Relaxed structures from a DFT study of Cu on Zn's site at the I1 stacking fault on (0001) in ZnO (P63mc)

They can include metastable forms and reference structures, such as a clean host or a free molecule. Learned potentials proposed many of the starting structures, and made any amorphous part.

A guest at one site (CuO108Zn107, charge -1, net moment 0.2 μB), relaxed in r2SCAN:
216
Lattice="9.7068 -5.6042 0 0 11.2085 0 -1.6178 0.934 23.4646" pbc="T T T"
O 4.852 -2.801 1.968
O 8.087 -2.801 1.966
O 3.235 -0.001 1.966
O 6.468 0.001 1.966
O 1.617 2.802 1.963
O 4.853 2.803 1.966
O 8.087 2.803 1.968
O -0.002 5.606 1.966
O 3.236 5.605 1.966
O 6.471 5.605 1.967
O 1.617 8.406 1.967
O -0.001 11.207 1.965
Zn 6.47 -3.736 2.602
Zn 1.617 -0.934 2.601
Zn 4.852 -0.934 2.603
Zn 8.087 -0.933 2.598
Zn -0.002 1.868 2.595
Zn 3.235 1.868 2.596
Zn 6.47 1.869 2.603
Zn 1.617 4.671 2.595
Zn 4.853 4.671 2.6
Zn 8.088 4.671 2.602
Zn -0.001 7.474 2.601
Zn 3.235 7.473 2.601
O 1.616 -0.934 4.574
O 4.852 -0.934 4.576
O 8.085 -0.932 4.571
O -0.003 1.868 4.567
O 3.236 1.868 4.568
O 6.47 1.869 4.576
O 1.616 4.672 4.567
O 4.853 4.671 4.573
O 8.087 4.671 4.575
O -0.002 7.475 4.574
O 3.234 7.474 4.575
O 6.468 7.473 4.575
Zn 4.852 -2.802 5.215
Zn 8.089 -2.801 5.209
Zn -0.001 0.003 5.211
Zn 3.233 0.002 5.212
Zn 6.469 0.001 5.214
Zn 1.616 2.803 5.201
Zn 4.85 2.803 5.212
Zn 8.088 2.804 5.215
Zn -0.002 5.604 5.207
Zn 3.233 5.604 5.209
Zn 6.47 5.605 5.215
Zn 1.616 8.408 5.215
O 4.851 -2.801 7.187
O 8.087 -2.797 7.176
O 0.002 0.003 7.179
O 3.231 0.001 7.181
O 6.465 0.004 7.186
O 1.618 2.802 7.164
O 4.851 2.806 7.181
O 8.088 2.805 7.187
O -0.007 5.605 7.174
O 3.236 5.603 7.177
O 6.473 5.607 7.187
O 1.616 8.405 7.187
Zn 6.476 -3.731 7.823
Zn 1.615 -0.932 7.821
Zn 4.846 -0.931 7.824
Zn 8.087 -0.933 7.82
Zn 0.007 1.878 7.836
Zn 3.224 1.875 7.833
Zn 6.465 1.874 7.824
Zn 1.613 4.662 7.828
Zn 4.851 4.672 7.82
Zn 8.095 4.676 7.825
Zn -0.002 7.467 7.823
Zn 3.234 7.466 7.825
O 6.464 -3.731 9.796
O 4.851 -0.941 9.797
O 8.075 -0.926 9.793
O 3.293 1.837 9.781
O -0.045 1.854 9.776
O 6.477 1.874 9.796
O 1.61 4.721 9.768
O 4.861 4.678 9.794
O 8.091 4.668 9.797
O -0.007 7.475 9.795
O 3.238 7.473 9.797
O 1.614 10.265 9.795
Zn 8.103 -2.798 10.419
Zn 0.009 0.026 10.42
Zn 3.226 0.004 10.426
Zn 6.46 0.006 10.421
Zn 4.848 2.81 10.426
Zn 8.091 2.806 10.426
Zn 0.004 5.59 10.417
Zn 3.22 5.585 10.418
Zn 6.479 5.611 10.42
Zn 1.615 8.397 10.42
Zn 4.851 8.404 10.426
Cu 1.675 2.784 10.489
O 8.083 -2.8 12.41
O 3.237 -0.011 12.413
O 6.466 0.001 12.408
O 4.863 2.803 12.413
O 8.089 2.799 12.412
O -0.006 5.604 12.408
O 3.24 5.607 12.409
O 6.475 5.605 12.408
O 1.617 8.399 12.408
O 4.854 8.404 12.412
O -0.002 11.199 12.41
O 1.624 2.793 12.494
Zn 8.095 -4.667 13.029
Zn 6.47 -1.866 13.031
Zn 1.617 0.926 13.029
Zn 4.847 0.936 13.031
Zn 8.087 0.93 13.031
Zn 0.004 3.731 13.022
Zn 3.238 3.735 13.026
Zn 6.476 3.739 13.034
Zn 1.616 6.529 13.028
Zn 4.856 6.536 13.031
Zn 0.002 9.336 13.031
Zn 3.234 9.333 13.034
O 6.47 -1.869 15.014
O 1.618 0.921 15.023
O 4.854 0.932 15.014
O 8.088 0.933 15.013
O -0.006 3.738 15.017
O 3.245 3.739 15.02
O 6.474 3.736 15.016
O 1.618 6.537 15.012
O 4.855 6.538 15.013
O 8.089 6.537 15.012
O 0 9.336 15.014
O 3.236 9.335 15.016
Zn 8.089 -2.803 15.635
Zn 3.237 -0.004 15.638
Zn 6.471 -0.002 15.636
Zn 1.619 2.799 15.614
Zn 4.855 2.801 15.637
Zn 8.09 2.799 15.637
Zn 0 5.602 15.635
Zn 3.236 5.604 15.636
Zn 6.472 5.603 15.636
Zn 1.617 8.403 15.636
Zn 4.854 8.404 15.637
Zn -0.002 11.205 15.637
O 8.087 -2.804 17.618
O 3.237 -0.003 17.62
O 6.471 -0.002 17.618
O 1.618 2.8 17.606
O 4.855 2.8 17.619
O 8.089 2.8 17.618
O 0 5.604 17.617
O 3.235 5.605 17.618
O 6.471 5.603 17.617
O 1.617 8.405 17.618
O 4.853 8.405 17.618
O -0.002 11.205 17.619
Zn 6.471 -1.869 18.242
Zn 1.617 0.935 18.234
Zn 4.854 0.933 18.242
Zn 8.089 0.932 18.242
Zn 0.002 3.733 18.234
Zn 3.233 3.733 18.234
Zn 6.471 3.735 18.242
Zn 1.617 6.537 18.242
Zn 4.853 6.537 18.242
Zn 8.088 6.537 18.242
Zn 0 9.338 18.243
Zn 3.235 9.338 18.242
O 6.471 -1.869 20.222
O 1.617 0.934 20.216
O 4.853 0.933 20.222
O 8.088 0.933 20.222
O 0 3.735 20.217
O 3.235 3.735 20.216
O 6.471 3.736 20.222
O 1.617 6.538 20.222
O 4.853 6.538 20.222
O 8.088 6.537 20.222
O 0 9.339 20.222
O 3.235 9.339 20.222
Zn 4.853 -2.803 20.849
Zn 8.09 -2.802 20.846
Zn 0.001 0 20.846
Zn 3.234 0 20.846
Zn 6.471 -0.001 20.849
Zn 1.618 2.801 20.844
Zn 4.852 2.802 20.846
Zn 8.089 2.801 20.849
Zn 0 5.602 20.846
Zn 3.235 5.602 20.846
Zn 6.471 5.603 20.849
Zn 1.618 8.405 20.849
O 8.088 -2.803 22.824
O -0.001 0 22.824
O 3.234 0 22.824
O 6.47 0 22.826
O 1.617 2.801 22.823
O 4.853 2.802 22.824
O 8.088 2.802 22.826
O -0.001 5.604 22.825
O 3.235 5.604 22.825
O 6.47 5.604 22.826
O 1.617 8.406 22.827
O 4.852 8.406 22.826
Zn 3.235 -1.868 23.457
Zn 6.47 -1.869 23.455
Zn 1.617 0.934 23.455
Zn 4.851 0.934 23.455
Zn 8.088 0.934 23.455
Zn 0 3.735 23.452
Zn 3.235 3.736 23.454
Zn 6.47 3.736 23.457
Zn 1.617 6.538 23.454
Zn 4.852 6.538 23.456
Zn 8.088 6.537 23.454
Zn -0.001 9.341 23.456

A guest at one site (CuO108Zn107, charge -1, net moment 0.3 μB), relaxed in r2SCAN:
216
Lattice="9.7068 -5.6042 0 0 11.2085 0 -1.6178 0.934 23.4646" pbc="T T T"
O 4.853 -2.802 1.965
O 8.089 -2.802 1.966
O 0.001 0 1.965
O 3.236 0 1.964
O 6.471 0 1.965
O 1.618 2.802 1.965
O 4.853 2.802 1.965
O 8.089 2.802 1.967
O 0 5.604 1.967
O 3.236 5.605 1.967
O 6.471 5.604 1.967
O 1.618 8.407 1.965
Zn 6.471 -3.736 2.597
Zn 1.618 -0.934 2.596
Zn 4.853 -0.934 2.597
Zn 8.089 -0.934 2.597
Zn 0 1.868 2.595
Zn 3.236 1.868 2.596
Zn 6.471 1.868 2.596
Zn 1.618 4.67 2.597
Zn 4.853 4.67 2.597
Zn 8.089 4.67 2.597
Zn 0.001 7.473 2.597
Zn 3.236 7.473 2.597
O 6.471 -3.736 4.572
O 1.618 -0.935 4.571
O 4.854 -0.934 4.572
O 8.089 -0.934 4.572
O -0.001 1.868 4.571
O 3.237 1.868 4.571
O 6.472 1.868 4.571
O 1.618 4.671 4.572
O 4.853 4.671 4.572
O 8.089 4.67 4.572
O 0.001 7.473 4.572
O 3.235 7.473 4.572
Zn 4.853 -2.802 5.209
Zn 8.089 -2.802 5.208
Zn 0 0 5.206
Zn 3.235 0 5.206
Zn 6.472 0.001 5.208
Zn 1.618 2.802 5.204
Zn 4.854 2.803 5.207
Zn 8.089 2.802 5.208
Zn 0 5.605 5.208
Zn 3.236 5.605 5.208
Zn 6.471 5.605 5.208
Zn 1.618 8.407 5.21
O 4.853 -2.803 7.181
O 8.088 -2.801 7.18
O 0.001 0 7.177
O 3.235 0 7.177
O 6.472 0.002 7.18
O 1.618 2.802 7.175
O 4.856 2.804 7.179
O 8.09 2.801 7.18
O -0.001 5.605 7.18
O 3.237 5.605 7.18
O 6.471 5.606 7.18
O 1.618 8.406 7.182
Zn 6.471 -3.735 7.822
Zn 1.617 -0.933 7.821
Zn 4.853 -0.933 7.818
Zn 8.089 -0.933 7.822
Zn 0 1.868 7.817
Zn 3.236 1.869 7.815
Zn 6.472 1.869 7.822
Zn 1.618 4.67 7.817
Zn 4.854 4.671 7.821
Zn 8.09 4.671 7.818
Zn 0 7.472 7.823
Zn 3.236 7.472 7.823
O 6.47 -3.734 9.794
O 4.855 -0.934 9.784
O 8.088 -0.932 9.793
O -0.004 1.871 9.784
O 3.242 1.872 9.781
O 6.473 1.869 9.793
O 1.618 4.671 9.782
O 4.854 4.673 9.792
O 8.087 4.669 9.783
O 0.001 7.471 9.795
O 3.235 7.472 9.794
O 1.617 10.273 9.789
Zn 4.851 -2.797 10.434
Zn 8.09 -2.802 10.433
Zn 0.005 0.007 10.445
Zn 3.23 0.009 10.439
Zn 6.467 0 10.433
Zn 1.619 2.792 10.439
Zn 4.853 2.804 10.432
Zn 8.091 2.807 10.434
Zn 0.004 5.6 10.433
Zn 3.232 5.6 10.433
Zn 6.476 5.604 10.434
Zn 1.618 8.409 10.434
O 8.084 -2.796 12.411
O 3.314 -0.022 12.391
O 6.485 0.002 12.41
O 4.864 2.811 12.41
O 8.086 2.793 12.412
O 1.626 2.854 12.389
O 0.001 5.605 12.411
O 3.237 5.609 12.411
O 6.456 5.608 12.411
O 1.618 8.406 12.413
O 4.854 8.404 12.412
O -0.086 11.172 12.394
Cu 1.623 0.896 12.891
Zn 8.081 -4.663 13.047
Zn 3.232 -1.854 13.042
Zn 6.466 -1.863 13.039
Zn 4.862 0.945 13.046
Zn 8.096 0.931 13.043
Zn 0.013 3.721 13.037
Zn 3.233 3.727 13.039
Zn 6.48 3.743 13.039
Zn 1.618 6.536 13.038
Zn 4.847 6.541 13.043
Zn 0.001 9.346 13.045
O 6.473 -1.869 15.02
O 1.615 0.925 15.045
O 4.864 0.935 15.026
O 8.091 0.932 15.024
O -0.001 3.74 15.019
O 3.239 3.741 15.021
O 6.47 3.735 15.02
O 1.618 6.541 15.019
O 4.851 6.538 15.024
O 8.078 6.539 15.026
O -0.006 9.331 15.025
O 3.24 9.335 15.022
Zn 4.855 -2.802 15.643
Zn 8.095 -2.803 15.64
Zn 0.014 0.008 15.615
Zn 3.219 0.011 15.615
Zn 6.473 -0.003 15.645
Zn 1.619 2.773 15.608
Zn 4.849 2.801 15.641
Zn 8.086 2.8 15.644
Zn 0.004 5.602 15.641
Zn 3.232 5.603 15.642
Zn 6.468 5.602 15.645
Zn 1.619 8.412 15.64
O 8.088 -2.801 17.624
O 3.243 -0.005 17.619
O 6.474 -0.002 17.627
O 1.618 2.808 17.614
O 4.855 2.803 17.625
O 8.087 2.799 17.627
O 0 5.605 17.624
O 3.235 5.605 17.625
O 6.468 5.602 17.627
O 1.618 8.404 17.624
O 4.855 8.404 17.626
O -0.008 11.203 17.619
Zn 8.091 -4.672 18.238
Zn 3.236 -1.865 18.238
Zn 6.472 -1.869 18.245
Zn 1.617 0.933 18.212
Zn 4.851 0.932 18.238
Zn 8.09 0.932 18.246
Zn 0.005 3.733 18.237
Zn 3.231 3.733 18.237
Zn 6.471 3.735 18.246
Zn 1.618 6.538 18.244
Zn 4.852 6.537 18.246
Zn 0 9.342 18.238
O 8.088 -4.67 20.224
O 6.471 -1.869 20.228
O 1.618 0.933 20.208
O 4.855 0.934 20.224
O 8.089 0.933 20.228
O 0 3.736 20.222
O 3.236 3.736 20.223
O 6.472 3.736 20.228
O 1.618 6.537 20.226
O 4.853 6.538 20.228
O 0 9.338 20.224
O 3.236 9.339 20.223
Zn 4.852 -2.802 20.848
Zn 8.09 -2.803 20.846
Zn 0.003 0.001 20.837
Zn 3.232 0.001 20.838
Zn 6.47 0 20.848
Zn 1.618 2.797 20.838
Zn 4.852 2.801 20.846
Zn 8.09 2.802 20.848
Zn 0.001 5.602 20.847
Zn 3.235 5.602 20.847
Zn 6.472 5.604 20.848
Zn 1.618 8.406 20.845
O 4.853 -2.802 22.828
O 8.089 -2.803 22.827
O 0.001 0 22.821
O 3.235 0 22.821
O 6.471 0 22.828
O 1.618 2.801 22.821
O 4.853 2.802 22.827
O 8.089 2.802 22.828
O 0 5.604 22.828
O 3.235 5.604 22.828
O 6.471 5.604 22.828
O 1.618 8.406 22.827
Zn 1.618 0.933 23.45
Zn 3.235 -1.867 23.451
Zn 6.472 -1.869 23.453
Zn -1.616 0.933 23.451
Zn 4.852 0.933 23.451
Zn 0.001 3.735 23.451
Zn 3.234 3.735 23.451
Zn 6.471 3.735 23.453
Zn -1.618 6.538 23.454
Zn 1.618 6.539 23.453
Zn 4.853 6.538 23.454
Zn 0 9.342 23.451

A guest at one site (CuO108Zn107, charge -1, net moment 0.3 μB), relaxed in r2SCAN:
216
Lattice="9.7068 -5.6042 0 0 11.2085 0 -1.6178 0.934 23.4646" pbc="T T T"
O 4.853 -2.801 1.97
O 8.088 -2.8 1.968
O -0.002 0 1.966
O 3.235 0 1.962
O 6.471 0.001 1.968
O 1.616 2.804 1.962
O 4.854 2.805 1.962
O 8.089 2.804 1.969
O -0.002 5.607 1.968
O 3.235 5.608 1.965
O 6.472 5.607 1.968
O 1.617 8.407 1.969
Zn 6.471 -3.734 2.607
Zn 1.618 -0.931 2.604
Zn 4.852 -0.931 2.605
Zn 8.088 -0.932 2.607
Zn 0 1.87 2.601
Zn 3.235 1.869 2.595
Zn 6.469 1.87 2.603
Zn 1.618 4.672 2.6
Zn 4.852 4.672 2.601
Zn 8.088 4.672 2.607
Zn -0.001 7.474 2.607
Zn 3.235 7.474 2.607
O 6.471 -3.733 4.579
O 1.615 -0.93 4.573
O 4.853 -0.93 4.574
O 8.09 -0.933 4.58
O -0.001 1.867 4.569
O 3.236 1.868 4.559
O 6.469 1.868 4.572
O 1.62 4.676 4.568
O 4.85 4.676 4.569
O 8.085 4.671 4.58
O -0.002 7.475 4.58
O 3.235 7.479 4.58
Zn 4.853 -2.794 5.217
Zn 8.094 -2.804 5.216
Zn -0.001 0.003 5.213
Zn 3.233 0.012 5.226
Zn 6.47 0.003 5.213
Zn 1.625 2.802 5.219
Zn 4.844 2.803 5.223
Zn 8.082 2.801 5.217
Zn 0.005 5.603 5.216
Zn 3.235 5.607 5.212
Zn 6.465 5.604 5.216
Zn 1.616 8.414 5.216
O 4.859 -2.804 7.19
O 8.086 -2.803 7.189
O 3.23 -0.063 7.175
O 6.477 -0.001 7.188
O 1.576 2.833 7.16
O 4.898 2.841 7.166
O 8.092 2.801 7.19
O -0.001 5.611 7.188
O 3.234 5.618 7.186
O 6.472 5.614 7.188
O 1.61 8.403 7.189
O -0.01 11.206 7.187
Zn 6.474 -3.733 7.818
Zn 1.614 -0.927 7.818
Zn 4.85 -0.923 7.817
Zn 8.095 -0.936 7.811
Zn 0.021 1.872 7.809
Zn 6.451 1.872 7.812
Zn 1.626 4.659 7.809
Zn 4.845 4.667 7.813
Zn 8.08 4.668 7.812
Zn -0.003 7.472 7.818
Zn 3.235 7.484 7.813
Cu 3.246 1.835 7.857
O 6.473 -3.738 9.798
O 4.858 -0.942 9.798
O 8.089 -0.935 9.793
O -0.003 1.867 9.793
O 3.241 1.856 9.848
O 6.477 1.867 9.795
O 1.617 4.67 9.793
O 4.856 4.673 9.796
O 8.09 4.669 9.793
O 0 7.469 9.798
O 3.236 7.47 9.795
O 1.614 10.266 9.799
Zn 8.091 -2.802 10.418
Zn 0.001 0.002 10.417
Zn 3.236 -0.006 10.417
Zn 6.47 0.001 10.417
Zn 1.626 2.795 10.405
Zn 4.851 2.798 10.41
Zn 8.09 2.802 10.419
Zn 0.001 5.6 10.418
Zn 3.235 5.6 10.417
Zn 6.472 5.602 10.42
Zn 1.618 8.402 10.422
Zn 4.854 8.402 10.421
O 8.088 -2.802 12.405
O 0.001 -0.001 12.405
O 3.236 -0.011 12.413
O 6.472 -0.001 12.404
O 1.614 2.803 12.404
O 4.86 2.804 12.407
O 8.093 2.802 12.406
O -0.002 5.603 12.405
O 3.236 5.602 12.405
O 6.475 5.604 12.406
O 1.618 8.401 12.408
O 4.854 8.401 12.408
Zn 8.092 -4.67 13.029
Zn 6.47 -1.868 13.029
Zn 1.622 0.935 13.024
Zn 4.851 0.935 13.024
Zn 8.088 0.934 13.029
Zn 0 3.734 13.029
Zn 3.236 3.73 13.023
Zn 6.474 3.735 13.031
Zn 1.618 6.533 13.03
Zn 4.854 6.533 13.03
Zn 0.003 9.341 13.03
Zn 3.236 9.334 13.034
O 8.09 -4.671 15.01
O 6.471 -1.869 15.01
O 1.618 0.933 15.008
O 4.854 0.933 15.008
O 8.09 0.933 15.009
O -0.001 3.736 15.011
O 3.236 3.735 15.007
O 6.474 3.736 15.012
O 1.618 6.536 15.011
O 4.854 6.536 15.011
O 0.001 9.34 15.01
O 3.236 9.337 15.014
Zn 8.089 -2.803 15.636
Zn 0.002 0 15.634
Zn 3.236 -0.001 15.632
Zn 6.471 0 15.634
Zn 1.619 2.801 15.632
Zn 4.854 2.801 15.632
Zn 8.091 2.801 15.636
Zn 0 5.603 15.636
Zn 3.236 5.601 15.634
Zn 6.473 5.603 15.636
Zn 1.618 8.404 15.637
Zn 4.855 8.404 15.636
O 4.854 -2.803 17.615
O 8.089 -2.803 17.615
O 0 -0.001 17.614
O 3.236 -0.001 17.613
O 6.471 -0.001 17.614
O 1.618 2.802 17.613
O 4.854 2.802 17.612
O 8.089 2.801 17.615
O 0 5.604 17.615
O 3.236 5.604 17.614
O 6.472 5.604 17.615
O 1.617 8.405 17.616
Zn 8.089 -4.671 18.242
Zn 3.236 -1.868 18.241
Zn 6.471 -1.868 18.242
Zn 1.618 0.933 18.24
Zn 4.853 0.934 18.24
Zn 8.089 0.934 18.242
Zn 0 3.735 18.241
Zn 3.236 3.735 18.24
Zn 6.471 3.735 18.241
Zn 1.618 6.537 18.242
Zn 4.853 6.537 18.242
Zn 0 9.34 18.242
O 8.089 -4.67 20.22
O 3.236 -1.868 20.219
O 6.471 -1.867 20.22
O 1.618 0.934 20.219
O 4.854 0.934 20.218
O 8.089 0.935 20.22
O 0 3.737 20.219
O 3.236 3.737 20.219
O 6.472 3.736 20.219
O 1.618 6.539 20.22
O 4.854 6.539 20.22
O 0 9.341 20.22
Zn 4.853 -2.802 20.85
Zn 8.089 -2.802 20.849
Zn 0 0 20.849
Zn 3.236 0 20.848
Zn 6.471 0.001 20.849
Zn 1.618 2.802 20.847
Zn 4.854 2.802 20.848
Zn 8.089 2.803 20.85
Zn 0 5.605 20.848
Zn 3.236 5.605 20.848
Zn 6.471 5.604 20.849
Zn 1.618 8.407 20.849
O 4.853 -2.801 22.826
O 8.087 -2.802 22.825
O -0.001 0 22.825
O 3.236 0 22.824
O 6.471 0.001 22.825
O 1.617 2.803 22.823
O 4.854 2.802 22.824
O 8.088 2.803 22.826
O -0.001 5.606 22.825
O 3.236 5.606 22.825
O 6.47 5.605 22.825
O 1.617 8.409 22.825
Zn 8.088 -4.67 23.458
Zn 3.235 -1.867 23.46
Zn 6.47 -1.867 23.459
Zn 1.617 0.934 23.454
Zn 4.853 0.935 23.459
Zn 8.088 0.935 23.459
Zn -0.001 3.737 23.454
Zn 3.236 3.737 23.454
Zn 6.471 3.737 23.46
Zn 1.617 6.54 23.456
Zn 4.853 6.54 23.459
Zn -0.001 9.341 23.46

A guest at one site (CuO108Zn107, charge -1, net moment 0.2 μB), relaxed in r2SCAN:
216
Lattice="9.7068 -5.6042 0 0 11.2085 0 -1.6178 0.934 23.4646" pbc="T T T"
O 4.854 -2.803 1.969
O 8.09 -2.803 1.969
O 0.001 -0.001 1.969
O 3.237 0 1.964
O 6.472 -0.001 1.969
O 1.619 2.801 1.964
O 4.854 2.801 1.964
O 8.09 2.802 1.969
O 0.001 5.604 1.969
O 3.236 5.604 1.969
O 6.472 5.604 1.969
O 1.619 8.405 1.969
Zn 6.472 -3.737 2.597
Zn 1.62 -0.934 2.594
Zn 4.853 -0.934 2.594
Zn 8.09 -0.935 2.597
Zn 0.002 1.868 2.594
Zn 3.237 1.867 2.593
Zn 6.471 1.868 2.594
Zn 1.619 4.668 2.594
Zn 4.854 4.668 2.594
Zn 8.09 4.669 2.597
Zn 0.001 7.472 2.597
Zn 3.237 7.471 2.597
O 6.471 -3.737 4.574
O 1.618 -0.934 4.572
O 4.854 -0.934 4.572
O 8.089 -0.934 4.574
O 0 1.868 4.572
O 3.237 1.868 4.571
O 6.472 1.868 4.572
O 1.618 4.67 4.572
O 4.854 4.67 4.572
O 8.089 4.67 4.574
O 0 7.473 4.574
O 3.236 7.473 4.574
Zn 4.854 -2.802 5.205
Zn 8.089 -2.802 5.204
Zn 0 -0.001 5.203
Zn 3.236 0 5.203
Zn 6.471 0 5.204
Zn 1.619 2.802 5.201
Zn 4.854 2.802 5.203
Zn 8.089 2.802 5.205
Zn 0 5.605 5.204
Zn 3.236 5.604 5.203
Zn 6.471 5.604 5.205
Zn 1.618 8.407 5.204
O 4.854 -2.801 7.18
O 8.088 -2.801 7.179
O 0 -0.001 7.178
O 3.236 -0.001 7.178
O 6.47 0.001 7.179
O 1.618 2.802 7.176
O 4.855 2.803 7.178
O 8.089 2.803 7.18
O -0.001 5.606 7.179
O 3.237 5.606 7.178
O 6.472 5.605 7.18
O 1.618 8.407 7.179
Zn 6.47 -3.736 7.815
Zn 1.618 -0.933 7.815
Zn 4.854 -0.933 7.816
Zn 8.088 -0.933 7.813
Zn 0 1.868 7.809
Zn 3.237 1.868 7.809
Zn 6.471 1.869 7.816
Zn 1.618 4.671 7.808
Zn 4.854 4.671 7.814
Zn 8.089 4.671 7.816
Zn 0 7.474 7.815
Zn 3.236 7.474 7.815
O 1.617 -0.932 9.787
O 4.854 -0.933 9.789
O 8.088 -0.933 9.786
O -0.002 1.868 9.78
O 3.237 1.868 9.78
O 6.472 1.868 9.789
O 1.617 4.673 9.779
O 4.853 4.671 9.786
O 8.087 4.671 9.789
O 0 7.477 9.787
O 3.234 7.476 9.788
O 6.468 7.472 9.788
Zn 4.853 -2.801 10.431
Zn 8.089 -2.802 10.423
Zn -0.001 0.003 10.426
Zn 3.235 0.003 10.427
Zn 6.472 0.001 10.43
Zn 1.618 2.803 10.415
Zn 4.852 2.803 10.426
Zn 8.088 2.804 10.431
Zn 0.001 5.606 10.422
Zn 3.234 5.605 10.423
Zn 6.469 5.605 10.43
Zn 1.617 8.41 10.43
O 4.853 -2.8 12.407
O 8.088 -2.804 12.395
O -0.003 0.004 12.399
O 3.236 0.005 12.401
O 6.474 0 12.407
O 1.618 2.802 12.383
O 4.851 2.801 12.399
O 8.088 2.804 12.407
O 0.003 5.61 12.394
O 3.231 5.61 12.395
O 6.467 5.604 12.407
O 1.617 8.414 12.407
Zn 8.088 -4.668 13.04
Zn 3.236 -1.859 13.045
Zn 6.477 -1.87 13.045
Zn 4.853 0.937 13.041
Zn 8.095 0.933 13.044
Zn 0.009 3.735 13.045
Zn 6.464 3.734 13.045
Zn 1.617 6.541 13.04
Zn 4.846 6.537 13.044
Zn -0.002 9.349 13.045
Zn 1.616 0.947 13.053
Zn 3.224 3.736 13.052
O 3.242 -1.869 15.019
O 6.469 -1.87 15.018
O 1.613 0.871 15.001
O 4.861 0.932 15.016
O 8.09 0.941 15.017
O 6.474 3.734 15.019
O -0.043 3.767 14.985
O 3.279 3.774 14.994
O 4.853 6.548 15.017
O 8.079 6.535 15.015
O 1.617 6.553 15.014
O -0.008 9.337 15.018
Zn 4.856 -2.799 15.645
Zn 8.112 -2.799 15.635
Zn -0.002 0.009 15.644
Zn 3.232 0.013 15.643
Zn 6.479 -0.002 15.638
Zn 4.831 2.806 15.638
Zn 8.086 2.801 15.645
Zn 0.01 5.591 15.635
Zn 3.227 5.598 15.639
Zn 6.462 5.601 15.639
Zn 1.617 8.418 15.64
Cu 1.621 2.765 15.694
O 4.856 -2.804 17.627
O 8.087 -2.803 17.621
O 3.241 -0.008 17.627
O 6.472 -0.001 17.622
O 4.861 2.801 17.623
O 8.09 2.799 17.627
O 0 5.605 17.621
O 3.239 5.607 17.624
O 6.473 5.603 17.622
O 1.619 8.404 17.623
O -0.003 11.2 17.628
O 1.624 2.79 17.695
Zn 8.092 -4.669 18.242
Zn 6.474 -1.869 18.242
Zn 1.619 0.926 18.243
Zn 4.853 0.935 18.242
Zn 8.091 0.93 18.242
Zn 0.007 3.73 18.231
Zn 3.237 3.733 18.235
Zn 6.473 3.736 18.243
Zn 1.618 6.534 18.242
Zn 4.855 6.536 18.244
Zn 0.001 9.336 18.246
Zn 3.237 9.336 18.246
O 6.472 -1.87 20.226
O 1.619 0.921 20.235
O 4.856 0.931 20.226
O 8.09 0.932 20.226
O -0.004 3.737 20.227
O 3.244 3.738 20.23
O 6.474 3.735 20.227
O 1.619 6.538 20.226
O 4.856 6.537 20.227
O 8.089 6.536 20.226
O 0.001 9.336 20.228
O 3.238 9.336 20.228
Zn 4.856 -2.804 20.849
Zn 8.091 -2.803 20.847
Zn 3.239 -0.003 20.849
Zn 6.473 -0.002 20.848
Zn 1.62 2.8 20.827
Zn 4.855 2.8 20.847
Zn 8.09 2.799 20.849
Zn 0.002 5.601 20.846
Zn 3.237 5.603 20.847
Zn 6.472 5.602 20.848
Zn 1.619 8.404 20.849
Zn -0.001 11.205 20.849
O 4.855 -2.804 22.83
O 8.089 -2.804 22.829
O 3.239 -0.003 22.831
O 6.473 -0.002 22.829
O 1.619 2.801 22.818
O 4.856 2.8 22.83
O 8.09 2.8 22.83
O 0.001 5.604 22.829
O 3.237 5.604 22.829
O 6.472 5.603 22.829
O 1.619 8.405 22.83
O -0.001 11.206 22.831
Zn 1.619 0.935 23.447
Zn 0.004 3.733 23.447
Zn 3.235 3.733 23.447
Zn 6.473 -1.869 23.454
Zn -1.617 0.933 23.454
Zn 4.855 0.933 23.454
Zn 6.472 3.735 23.454
Zn -1.616 6.536 23.454
Zn 1.619 6.537 23.454
Zn 4.854 6.537 23.454
Zn 0.001 9.338 23.455
Zn 3.237 9.338 23.455
